Relaxed structures from a DFT study of Mo(NH3)(PF3)5 adsorbed on Mo/N-terminated β-Mo2N(001)

They can include metastable forms and reference structures, such as a clean host or a free molecule. Learned potentials proposed many of the starting structures, and made any amorphous part.

A slab (F15H3Mo109N55P5), relaxed in rev-vdW-DF2 with the first 108 atoms held:
187
Lattice="12.7318 0 0 0 12.7318 0 0 0 32.5" pbc="T T F"
Mo 2.132 0 6
Mo 6.376 0 6
Mo 10.62 0 6
Mo 2.132 4.244 6
Mo 6.376 4.244 6
Mo 10.62 4.244 6
Mo 2.132 8.488 6
Mo 6.376 8.488 6
Mo 10.62 8.488 6
N 0.01 0 6.094
N 4.254 0 6.094
N 8.498 0 6.094
N 0.01 4.244 6.094
N 4.254 4.244 6.094
N 8.498 4.244 6.094
N 0.01 8.488 6.094
N 4.254 8.488 6.094
N 8.498 8.488 6.094
Mo 0.01 2.122 6.189
Mo 4.254 2.122 6.189
Mo 8.498 2.122 6.189
Mo 0.01 6.366 6.189
Mo 4.254 6.366 6.189
Mo 8.498 6.366 6.189
Mo 0.01 10.61 6.189
Mo 4.254 10.61 6.189
Mo 8.498 10.61 6.189
Mo 2.132 2.122 7.997
Mo 6.376 2.122 7.997
Mo 10.62 2.122 7.997
Mo 2.132 6.366 7.997
Mo 6.376 6.366 7.997
Mo 10.62 6.366 7.997
Mo 2.132 10.61 7.997
Mo 6.376 10.61 7.997
Mo 10.62 10.61 7.997
N 2.132 0 8.091
N 6.376 0 8.091
N 10.62 0 8.091
N 2.132 4.244 8.091
N 6.376 4.244 8.091
N 10.62 4.244 8.091
N 2.132 8.488 8.091
N 6.376 8.488 8.091
N 10.62 8.488 8.091
Mo 0.01 0 8.185
Mo 4.254 0 8.185
Mo 8.498 0 8.185
Mo 0.01 4.244 8.185
Mo 4.254 4.244 8.185
Mo 8.498 4.244 8.185
Mo 0.01 8.488 8.185
Mo 4.254 8.488 8.185
Mo 8.498 8.488 8.185
Mo 0.01 2.122 9.993
Mo 4.254 2.122 9.993
Mo 8.498 2.122 9.993
Mo 0.01 6.366 9.993
Mo 4.254 6.366 9.993
Mo 8.498 6.366 9.993
Mo 0.01 10.61 9.993
Mo 4.254 10.61 9.993
Mo 8.498 10.61 9.993
N 2.132 2.122 10.088
N 6.376 2.122 10.088
N 10.62 2.122 10.088
N 2.132 6.366 10.088
N 6.376 6.366 10.088
N 10.62 6.366 10.088
N 2.132 10.61 10.088
N 6.376 10.61 10.088
N 10.62 10.61 10.088
Mo 2.132 0 10.182
Mo 6.376 0 10.182
Mo 10.62 0 10.182
Mo 2.132 4.244 10.182
Mo 6.376 4.244 10.182
Mo 10.62 4.244 10.182
Mo 2.132 8.488 10.182
Mo 6.376 8.488 10.182
Mo 10.62 8.488 10.182
Mo 0.01 0 11.99
Mo 4.254 0 11.99
Mo 8.498 0 11.99
Mo 0.01 4.244 11.99
Mo 4.254 4.244 11.99
Mo 8.498 4.244 11.99
Mo 0.01 8.488 11.99
Mo 4.254 8.488 11.99
Mo 8.498 8.488 11.99
N 0.01 2.122 12.084
N 4.254 2.122 12.084
N 8.498 2.122 12.084
N 0.01 6.366 12.084
N 4.254 6.366 12.084
N 8.498 6.366 12.084
N 0.01 10.61 12.084
N 4.254 10.61 12.084
N 8.498 10.61 12.084
Mo 2.132 2.122 12.178
Mo 6.376 2.122 12.178
Mo 10.62 2.122 12.178
Mo 2.132 6.366 12.178
Mo 6.376 6.366 12.178
Mo 10.62 6.366 12.178
Mo 2.132 10.61 12.178
Mo 6.376 10.61 12.178
Mo 10.62 10.61 12.178
N 4.255 4.245 14.049
N 0.01 -0.001 14.058
Mo 2.133 -0.001 14.148
N 4.254 0.002 14.058
Mo 6.375 0.003 14.148
N 8.498 0.001 14.056
N 0.009 4.244 14.061
Mo 2.136 4.243 14.145
N 8.494 4.245 14.055
Mo 10.619 4.245 14.148
N 0.01 8.489 14.058
Mo 2.132 8.491 14.145
N 4.255 8.485 14.056
N 8.497 8.486 14.059
Mo 10.619 8.489 14.147
Mo 10.62 12.729 14.145
Mo 6.374 4.247 14.156
Mo 6.376 8.48 14.154
Mo 0.012 2.123 14.26
Mo 4.253 2.126 14.267
Mo 8.498 2.122 14.262
Mo 0.011 6.366 14.26
Mo 4.253 6.366 14.265
Mo 8.497 6.365 14.265
Mo 0.009 10.611 14.259
Mo 4.25 10.61 14.261
Mo 8.5 10.61 14.26
Mo 2.124 2.119 15.967
Mo 6.377 2.115 15.961
Mo 10.627 2.117 15.961
Mo 2.119 6.371 15.959
Mo 6.374 6.368 15.967
Mo 10.624 6.371 15.964
Mo 2.13 10.611 15.969
Mo 6.375 10.609 15.967
Mo 10.619 10.61 15.969
Mo 0.011 0.003 16.058
Mo 0.008 4.245 16.062
Mo 4.24 4.246 16.063
Mo 8.528 4.24 16.057
Mo 0.01 8.488 16.058
Mo 4.244 8.505 16.053
Mo 8.507 8.498 16.058
Mo 4.248 12.727 16.057
Mo 8.505 12.724 16.053
N 2.131 -0.001 16.313
N 10.622 -0.001 16.311
N 2.127 4.245 16.306
N 6.385 4.236 16.302
N 10.631 4.244 16.317
N 2.13 8.489 16.313
N 6.375 8.489 16.312
N 10.623 8.489 16.313
N 6.376 12.727 16.308
F 4.315 4.53 18.593
F 5.939 6.302 18.637
F 8.632 3.943 18.781
F 6.761 1.835 18.919
P 5.168 5.363 19.698
F 8.865 6.061 19.821
F 4.602 1.658 19.882
F 4.012 6.403 20.007
P 8.353 4.623 20.196
P 6.029 2.189 20.279
F 9.681 4.106 20.916
F 6.511 0.909 21.103
Mo 6.311 4.289 21.324
F 7.534 7.462 21.922
F 3.199 2.967 22.015
P 4.342 3.917 22.549
P 6.628 6.302 22.491
H 8.517 3.287 22.91
F 5.402 7.2 22.916
H 7.307 2.181 23.041
N 7.504 3.186 23.024
F 3.411 5.115 22.986
F 7.311 6.205 23.934
F 4.498 3.249 23.994
H 7.271 3.552 23.951

A slab (F15H3Mo109N55P5), relaxed in rev-vdW-DF2 with the first 108 atoms held:
187
Lattice="12.7318 0 0 0 12.7318 0 0 0 32.5" pbc="T T F"
Mo 2.132 0 6
Mo 6.376 0 6
Mo 10.62 0 6
Mo 2.132 4.244 6
Mo 6.376 4.244 6
Mo 10.62 4.244 6
Mo 2.132 8.488 6
Mo 6.376 8.488 6
Mo 10.62 8.488 6
N 0.01 0 6.094
N 4.254 0 6.094
N 8.498 0 6.094
N 0.01 4.244 6.094
N 4.254 4.244 6.094
N 8.498 4.244 6.094
N 0.01 8.488 6.094
N 4.254 8.488 6.094
N 8.498 8.488 6.094
Mo 0.01 2.122 6.189
Mo 4.254 2.122 6.189
Mo 8.498 2.122 6.189
Mo 0.01 6.366 6.189
Mo 4.254 6.366 6.189
Mo 8.498 6.366 6.189
Mo 0.01 10.61 6.189
Mo 4.254 10.61 6.189
Mo 8.498 10.61 6.189
Mo 2.132 2.122 7.997
Mo 6.376 2.122 7.997
Mo 10.62 2.122 7.997
Mo 2.132 6.366 7.997
Mo 6.376 6.366 7.997
Mo 10.62 6.366 7.997
Mo 2.132 10.61 7.997
Mo 6.376 10.61 7.997
Mo 10.62 10.61 7.997
N 2.132 0 8.091
N 6.376 0 8.091
N 10.62 0 8.091
N 2.132 4.244 8.091
N 6.376 4.244 8.091
N 10.62 4.244 8.091
N 2.132 8.488 8.091
N 6.376 8.488 8.091
N 10.62 8.488 8.091
Mo 0.01 0 8.185
Mo 4.254 0 8.185
Mo 8.498 0 8.185
Mo 0.01 4.244 8.185
Mo 4.254 4.244 8.185
Mo 8.498 4.244 8.185
Mo 0.01 8.488 8.185
Mo 4.254 8.488 8.185
Mo 8.498 8.488 8.185
Mo 0.01 2.122 9.993
Mo 4.254 2.122 9.993
Mo 8.498 2.122 9.993
Mo 0.01 6.366 9.993
Mo 4.254 6.366 9.993
Mo 8.498 6.366 9.993
Mo 0.01 10.61 9.993
Mo 4.254 10.61 9.993
Mo 8.498 10.61 9.993
N 2.132 2.122 10.088
N 6.376 2.122 10.088
N 10.62 2.122 10.088
N 2.132 6.366 10.088
N 6.376 6.366 10.088
N 10.62 6.366 10.088
N 2.132 10.61 10.088
N 6.376 10.61 10.088
N 10.62 10.61 10.088
Mo 2.132 0 10.182
Mo 6.376 0 10.182
Mo 10.62 0 10.182
Mo 2.132 4.244 10.182
Mo 6.376 4.244 10.182
Mo 10.62 4.244 10.182
Mo 2.132 8.488 10.182
Mo 6.376 8.488 10.182
Mo 10.62 8.488 10.182
Mo 0.01 0 11.99
Mo 4.254 0 11.99
Mo 8.498 0 11.99
Mo 0.01 4.244 11.99
Mo 4.254 4.244 11.99
Mo 8.498 4.244 11.99
Mo 0.01 8.488 11.99
Mo 4.254 8.488 11.99
Mo 8.498 8.488 11.99
N 0.01 2.122 12.084
N 4.254 2.122 12.084
N 8.498 2.122 12.084
N 0.01 6.366 12.084
N 4.254 6.366 12.084
N 8.498 6.366 12.084
N 0.01 10.61 12.084
N 4.254 10.61 12.084
N 8.498 10.61 12.084
Mo 2.132 2.122 12.178
Mo 6.376 2.122 12.178
Mo 10.62 2.122 12.178
Mo 2.132 6.366 12.178
Mo 6.376 6.366 12.178
Mo 10.62 6.366 12.178
Mo 2.132 10.61 12.178
Mo 6.376 10.61 12.178
Mo 10.62 10.61 12.178
N 0.011 8.488 14.05
N 0.01 0 14.059
Mo 2.131 0 14.145
N 4.254 0 14.057
Mo 6.376 0.001 14.147
N 8.498 0.001 14.058
Mo 10.622 0.001 14.148
N 0.01 4.247 14.051
Mo 2.13 4.248 14.148
N 4.253 4.245 14.059
Mo 6.376 4.243 14.149
N 8.498 4.244 14.058
Mo 10.623 4.245 14.143
Mo 2.127 8.486 14.149
N 4.253 8.488 14.06
N 8.498 8.489 14.059
Mo 10.625 8.49 14.144
Mo 6.376 8.49 14.151
Mo 0.009 2.123 14.266
Mo 4.254 2.122 14.26
Mo 8.498 2.122 14.26
Mo 0.008 6.369 14.267
Mo 4.252 6.366 14.261
Mo 8.499 6.367 14.259
Mo 0.009 10.608 14.267
Mo 4.252 10.61 14.26
Mo 8.498 10.611 14.26
Mo 2.136 2.118 15.966
Mo 6.376 2.12 15.968
Mo 10.615 2.12 15.967
Mo 2.146 6.365 15.959
Mo 6.374 6.365 15.966
Mo 10.605 6.365 15.957
Mo 2.142 10.612 15.963
Mo 6.376 10.614 15.967
Mo 10.609 10.612 15.963
Mo 0.009 0.002 16.058
Mo 4.254 0.001 16.057
Mo 8.498 0.001 16.058
Mo 0.008 4.242 16.056
Mo 4.27 4.24 16.057
Mo 8.489 4.243 16.057
Mo 0.007 8.492 16.066
Mo 4.273 8.492 16.059
Mo 8.483 8.488 16.058
N 6.376 0.001 16.309
N 10.62 -0.001 16.314
N 2.138 4.238 16.301
N 6.379 4.244 16.319
N 10.617 4.242 16.301
N 2.14 8.488 16.299
N 6.378 8.489 16.323
N 10.613 8.487 16.297
N 2.132 12.73 16.309
F 0.113 8.574 18.588
F 0.095 4.497 18.749
F 1.887 6.084 18.841
F 10.095 5.312 19.271
F 10.622 8.818 19.425
P 0.832 5.427 19.823
P 12.059 8.476 20.006
F 1.783 4.288 20.405
F 12.42 9.955 20.46
P 10.355 5.726 20.769
F 8.977 6.441 21.03
F 2.873 7.866 20.961
F 9.996 4.322 21.44
Mo 12.405 6.717 21.407
P 1.746 7.613 22.037
H 12.094 4.182 22.765
H 0.968 4.539 22.797
F 1.864 9.001 22.779
N 0.033 4.944 22.9
F 2.63 6.762 23.06
F 9.803 8.19 23.144
P 11.351 7.88 23.152
F 11.835 9.314 23.595
H 12.677 5.247 23.875
F 11.407 7.198 24.601

A slab (F15H3Mo109N55P5), relaxed in rev-vdW-DF2 with the first 108 atoms held:
187
Lattice="12.7318 0 0 0 12.7318 0 0 0 32.5" pbc="T T F"
Mo 2.132 0 6
Mo 6.376 0 6
Mo 10.62 0 6
Mo 2.132 4.244 6
Mo 6.376 4.244 6
Mo 10.62 4.244 6
Mo 2.132 8.488 6
Mo 6.376 8.488 6
Mo 10.62 8.488 6
N 0.01 0 6.094
N 4.254 0 6.094
N 8.498 0 6.094
N 0.01 4.244 6.094
N 4.254 4.244 6.094
N 8.498 4.244 6.094
N 0.01 8.488 6.094
N 4.254 8.488 6.094
N 8.498 8.488 6.094
Mo 0.01 2.122 6.189
Mo 4.254 2.122 6.189
Mo 8.498 2.122 6.189
Mo 0.01 6.366 6.189
Mo 4.254 6.366 6.189
Mo 8.498 6.366 6.189
Mo 0.01 10.61 6.189
Mo 4.254 10.61 6.189
Mo 8.498 10.61 6.189
Mo 2.132 2.122 7.997
Mo 6.376 2.122 7.997
Mo 10.62 2.122 7.997
Mo 2.132 6.366 7.997
Mo 6.376 6.366 7.997
Mo 10.62 6.366 7.997
Mo 2.132 10.61 7.997
Mo 6.376 10.61 7.997
Mo 10.62 10.61 7.997
N 2.132 0 8.091
N 6.376 0 8.091
N 10.62 0 8.091
N 2.132 4.244 8.091
N 6.376 4.244 8.091
N 10.62 4.244 8.091
N 2.132 8.488 8.091
N 6.376 8.488 8.091
N 10.62 8.488 8.091
Mo 0.01 0 8.185
Mo 4.254 0 8.185
Mo 8.498 0 8.185
Mo 0.01 4.244 8.185
Mo 4.254 4.244 8.185
Mo 8.498 4.244 8.185
Mo 0.01 8.488 8.185
Mo 4.254 8.488 8.185
Mo 8.498 8.488 8.185
Mo 0.01 2.122 9.993
Mo 4.254 2.122 9.993
Mo 8.498 2.122 9.993
Mo 0.01 6.366 9.993
Mo 4.254 6.366 9.993
Mo 8.498 6.366 9.993
Mo 0.01 10.61 9.993
Mo 4.254 10.61 9.993
Mo 8.498 10.61 9.993
N 2.132 2.122 10.088
N 6.376 2.122 10.088
N 10.62 2.122 10.088
N 2.132 6.366 10.088
N 6.376 6.366 10.088
N 10.62 6.366 10.088
N 2.132 10.61 10.088
N 6.376 10.61 10.088
N 10.62 10.61 10.088
Mo 2.132 0 10.182
Mo 6.376 0 10.182
Mo 10.62 0 10.182
Mo 2.132 4.244 10.182
Mo 6.376 4.244 10.182
Mo 10.62 4.244 10.182
Mo 2.132 8.488 10.182
Mo 6.376 8.488 10.182
Mo 10.62 8.488 10.182
Mo 0.01 0 11.99
Mo 4.254 0 11.99
Mo 8.498 0 11.99
Mo 0.01 4.244 11.99
Mo 4.254 4.244 11.99
Mo 8.498 4.244 11.99
Mo 0.01 8.488 11.99
Mo 4.254 8.488 11.99
Mo 8.498 8.488 11.99
N 0.01 2.122 12.084
N 4.254 2.122 12.084
N 8.498 2.122 12.084
N 0.01 6.366 12.084
N 4.254 6.366 12.084
N 8.498 6.366 12.084
N 0.01 10.61 12.084
N 4.254 10.61 12.084
N 8.498 10.61 12.084
Mo 2.132 2.122 12.178
Mo 6.376 2.122 12.178
Mo 10.62 2.122 12.178
Mo 2.132 6.366 12.178
Mo 6.376 6.366 12.178
Mo 10.62 6.366 12.178
Mo 2.132 10.61 12.178
Mo 6.376 10.61 12.178
Mo 10.62 10.61 12.178
N 0.01 8.488 14.049
Mo 2.132 0.003 14.145
N 4.255 0.002 14.058
Mo 6.377 0.001 14.147
N 0.01 4.246 14.059
Mo 2.131 4.243 14.148
N 4.253 4.244 14.058
Mo 6.376 4.241 14.145
N 8.498 4.245 14.056
Mo 10.62 4.246 14.149
Mo 2.128 8.487 14.147
N 4.255 8.488 14.062
Mo 6.378 8.489 14.149
N 8.5 8.489 14.053
N 0.009 12.729 14.056
N 8.499 12.73 14.059
Mo 10.622 8.491 14.151
Mo 10.62 12.725 14.155
Mo 0.014 2.123 14.261
Mo 4.254 2.123 14.259
Mo 8.495 2.122 14.261
Mo 0.01 6.369 14.267
Mo 4.253 6.367 14.26
Mo 8.497 6.366 14.262
Mo 0.011 10.61 14.265
Mo 4.253 10.61 14.26
Mo 8.498 10.61 14.266
Mo 2.134 2.123 15.969
Mo 6.376 2.122 15.969
Mo 10.62 2.122 15.968
Mo 2.14 6.362 15.967
Mo 6.367 6.361 15.961
Mo 10.621 6.359 15.957
Mo 2.145 10.615 15.959
Mo 6.372 10.615 15.966
Mo 10.623 10.612 15.966
Mo 0.021 0.019 16.052
Mo 4.254 0.001 16.058
Mo 8.488 0.012 16.058
Mo 0.014 4.24 16.058
Mo 4.253 4.248 16.058
Mo 8.49 4.235 16.054
Mo 0.027 8.49 16.061
Mo 4.256 8.488 16.062
Mo 8.468 8.483 16.056
N 2.135 0.002 16.313
N 6.373 0.001 16.314
N 10.62 0.003 16.311
N 2.133 4.243 16.313
N 6.373 4.243 16.311
N 10.618 4.241 16.311
N 2.138 8.489 16.309
N 6.366 8.488 16.319
N 10.613 8.48 16.293
F 12.649 8.783 18.593
F 11.002 10.533 18.585
F 8.539 8.276 18.754
F 10.021 6.408 18.884
P 11.825 9.672 19.675
P 9.4 7.497 19.854
F 0.244 10.746 19.879
F 12.543 6.021 20.111
F 8.297 10.77 20.133
F 8.206 6.603 20.414
P 12.263 6.874 21.404
Mo 10.73 8.67 21.375
P 9.111 10.384 21.424
F 1.033 7.075 21.844
F 9.474 11.851 21.88
F 11.925 5.658 22.387
F 7.865 10.171 22.401
H 8.531 7.669 22.97
P 11.999 9.811 23.006
N 9.544 7.612 23.112
F 12.037 11.387 23.056
H 9.779 6.618 23.185
F 0.818 9.573 23.17
H 9.74 8.032 24.026
F 11.597 9.57 24.537

A slab (F15H3Mo109N55P5), relaxed in rev-vdW-DF2 with the first 108 atoms held:
187
Lattice="12.7318 0 0 0 12.7318 0 0 0 32.5" pbc="T T F"
Mo 2.132 0 6
Mo 6.376 0 6
Mo 10.62 0 6
Mo 2.132 4.244 6
Mo 6.376 4.244 6
Mo 10.62 4.244 6
Mo 2.132 8.488 6
Mo 6.376 8.488 6
Mo 10.62 8.488 6
N 0.01 0 6.094
N 4.254 0 6.094
N 8.498 0 6.094
N 0.01 4.244 6.094
N 4.254 4.244 6.094
N 8.498 4.244 6.094
N 0.01 8.488 6.094
N 4.254 8.488 6.094
N 8.498 8.488 6.094
Mo 0.01 2.122 6.189
Mo 4.254 2.122 6.189
Mo 8.498 2.122 6.189
Mo 0.01 6.366 6.189
Mo 4.254 6.366 6.189
Mo 8.498 6.366 6.189
Mo 0.01 10.61 6.189
Mo 4.254 10.61 6.189
Mo 8.498 10.61 6.189
Mo 2.132 2.122 7.997
Mo 6.376 2.122 7.997
Mo 10.62 2.122 7.997
Mo 2.132 6.366 7.997
Mo 6.376 6.366 7.997
Mo 10.62 6.366 7.997
Mo 2.132 10.61 7.997
Mo 6.376 10.61 7.997
Mo 10.62 10.61 7.997
N 2.132 0 8.091
N 6.376 0 8.091
N 10.62 0 8.091
N 2.132 4.244 8.091
N 6.376 4.244 8.091
N 10.62 4.244 8.091
N 2.132 8.488 8.091
N 6.376 8.488 8.091
N 10.62 8.488 8.091
Mo 0.01 0 8.185
Mo 4.254 0 8.185
Mo 8.498 0 8.185
Mo 0.01 4.244 8.185
Mo 4.254 4.244 8.185
Mo 8.498 4.244 8.185
Mo 0.01 8.488 8.185
Mo 4.254 8.488 8.185
Mo 8.498 8.488 8.185
Mo 0.01 2.122 9.993
Mo 4.254 2.122 9.993
Mo 8.498 2.122 9.993
Mo 0.01 6.366 9.993
Mo 4.254 6.366 9.993
Mo 8.498 6.366 9.993
Mo 0.01 10.61 9.993
Mo 4.254 10.61 9.993
Mo 8.498 10.61 9.993
N 2.132 2.122 10.088
N 6.376 2.122 10.088
N 10.62 2.122 10.088
N 2.132 6.366 10.088
N 6.376 6.366 10.088
N 10.62 6.366 10.088
N 2.132 10.61 10.088
N 6.376 10.61 10.088
N 10.62 10.61 10.088
Mo 2.132 0 10.182
Mo 6.376 0 10.182
Mo 10.62 0 10.182
Mo 2.132 4.244 10.182
Mo 6.376 4.244 10.182
Mo 10.62 4.244 10.182
Mo 2.132 8.488 10.182
Mo 6.376 8.488 10.182
Mo 10.62 8.488 10.182
Mo 0.01 0 11.99
Mo 4.254 0 11.99
Mo 8.498 0 11.99
Mo 0.01 4.244 11.99
Mo 4.254 4.244 11.99
Mo 8.498 4.244 11.99
Mo 0.01 8.488 11.99
Mo 4.254 8.488 11.99
Mo 8.498 8.488 11.99
N 0.01 2.122 12.084
N 4.254 2.122 12.084
N 8.498 2.122 12.084
N 0.01 6.366 12.084
N 4.254 6.366 12.084
N 8.498 6.366 12.084
N 0.01 10.61 12.084
N 4.254 10.61 12.084
N 8.498 10.61 12.084
Mo 2.132 2.122 12.178
Mo 6.376 2.122 12.178
Mo 10.62 2.122 12.178
Mo 2.132 6.366 12.178
Mo 6.376 6.366 12.178
Mo 10.62 6.366 12.178
Mo 2.132 10.61 12.178
Mo 6.376 10.61 12.178
Mo 10.62 10.61 12.178
N 0.009 0.002 14.047
N 8.498 0.002 14.045
N 4.253 0 14.061
Mo 10.619 0.01 14.134
N 0.009 4.242 14.061
Mo 2.131 4.248 14.148
N 4.254 4.246 14.058
Mo 6.376 4.248 14.147
N 8.499 4.241 14.059
N 0.011 8.49 14.056
N 4.254 8.488 14.058
Mo 6.379 8.485 14.147
N 8.497 8.487 14.056
Mo 10.619 8.48 14.135
Mo 6.383 12.731 14.147
Mo 10.62 4.239 14.158
Mo 2.13 8.488 14.152
Mo 2.125 12.729 14.151
Mo 0.005 2.121 14.268
Mo 4.256 2.123 14.26
Mo 8.501 2.12 14.266
Mo 0.009 6.367 14.262
Mo 4.255 6.367 14.259
Mo 8.496 6.366 14.26
Mo 0.017 10.614 14.263
Mo 4.251 10.611 14.262
Mo 8.494 10.615 14.262
Mo 2.143 2.131 15.959
Mo 6.363 2.131 15.957
Mo 10.619 2.123 15.963
Mo 2.131 6.366 15.968
Mo 6.378 6.367 15.97
Mo 10.617 6.365 15.972
Mo 2.145 10.603 15.962
Mo 6.371 10.602 15.968
Mo 10.616 10.606 15.954
Mo 4.256 0.005 16.059
Mo 4.255 4.247 16.058
Mo 0.012 4.254 16.059
Mo 8.494 4.258 16.057
Mo 0.01 8.487 16.055
Mo 4.254 8.488 16.057
Mo 8.498 8.5 16.06
Mo 0.033 12.729 16.066
Mo 8.479 12.723 16.066
N 2.144 0.001 16.308
N 6.368 0.001 16.302
N 2.133 4.246 16.314
N 6.375 4.246 16.315
N 10.619 4.242 16.322
N 2.132 8.487 16.316
N 6.375 8.485 16.308
N 10.622 8.481 16.295
N 10.623 12.726 16.269
F 0.087 0.155 18.544
F 8.456 0.2 18.493
H 9.411 10.22 18.612
F 10.364 1.634 18.834
H 10.755 9.384 19.016
F 0.661 10.635 19.156
N 9.957 9.885 19.429
P 9.545 0.552 19.676
P 12.637 11.877 19.808
H 9.375 9.167 19.878
F 8.596 1.586 20.399
F 1.149 12.438 20.604
Mo 10.586 11.598 20.886
F 7.748 9.877 21.631
F 11.527 8.425 21.713
F 11.821 1.847 21.898
P 8.557 11.189 22.03
F 7.352 12.204 21.959
P 11.635 9.933 22.2
P 11.179 0.48 22.399
F 0.464 9.974 22.424
F 10.085 1.133 23.347
F 12.251 0.181 23.531
F 8.554 10.971 23.589
F 11.216 9.705 23.701
